Tetragonal Fr2CsBiH2F4 from first principles

Fr2CsBiH2F4 was built from Fr2RbBiF6 (Fm-3m; itself a constructed crystal) by replacing 33.3% of the F by H in an ordered pattern, then replacing Rb by Cs.

Our DFT code relaxed the cell in r2SCAN, with our DFT code's soft PAW datasets, plane waves to 500 eV, Gaussian smearing of 0.02 eV. A copy was also relaxed with the hybrid HSE06 (our DFT code), PBEsol (our DFT code) and the machine-learned potential PET-MAD-S 1.6.

Computing times, on virtual CPUs of a shared Intel Xeon server
Method | k-points | One run
r2SCAN (our DFT code) | 5×5×5 | 1.7 min on 1 CPU
PBEsol (our DFT code) | 5×5×5 | 66 s on 1 CPU
r2SCAN+D3(BJ) (our DFT code) | 5×5×5 | 53 s on 1 CPU
SCAN+rVV10 (VASP) | 5×5×5 | not given
r2SCANh (our DFT code) | 3×3×3 | 76 s on 2 CPUs
HSE06 (our DFT code) | 3×3×3 | 81 s on 2 CPUs
PET-MAD-S 1.6 | n/a | under 1 s on 1 CPU
One run is the wall time to compute the 10-atom cell from scratch, at fixed geometry with those k-points, plus any analysis of its bands, orbitals and charges, which differs between methods. Semilocal runs correct the energies, forces and stresses of r2SCANh (our DFT code) and HSE06 (our DFT code) for a coarse k-mesh, and a single run's time leaves them out.

Spin-orbit coupling is left out of the properties listed below, though the crystal holds Bi. The HSE06 k-mesh is coarse, which can put its gap about 0.05 eV off.

{"space_group": "I4/mmm (No. 139)", "abc_angstrom": [7.179, 7.179, 10.036], "angles": [90, 90, 90], "sites": [["F", "8h", 0.2761, 0.2761, 0], ["H", "4e", 0, 0, 0.2824], ["Cs", "2a", 0, 0, 0], ["Bi", "2b", 0, 0, 0.5], ["Fr", "4d", 0, 0.5, 0.25]]}

Cs has 4 F at 2.80 and 2 H at 2.83 Å; Bi has 4 F at 2.27 and 2 H at 2.18 Å.

Property | r2SCAN | HSE06 | PBEsol | PET-MAD-S 1.6
Band gap (eV) | 2.49 | 3.01 | 1.97 | n/a
Formation energy (eV/atom) | −1.821 | −1.701 | −1.680 | −1.851
Volume per atom (Å³) | 25.86 | 26.44 | 25.25 | 26.00
Harmonic-mean electron mass (m_e) | 1.072 | 1.013 | 1.059 | n/a
Harmonic-mean hole mass (m_e) | 0.69 | 0.71 | 0.59 | n/a
Mean electronic permittivity | 2.91 | n/a | 3.23 | n/a
Highest TO phonon at Γ (cm⁻¹) | 1269 | 1238 | 1232 | 1304

In r2SCAN the gap is indirect.

At 0 K, r2SCAN finds it unstable, with imaginary vibration at the zone centre (down to 210i cm⁻¹).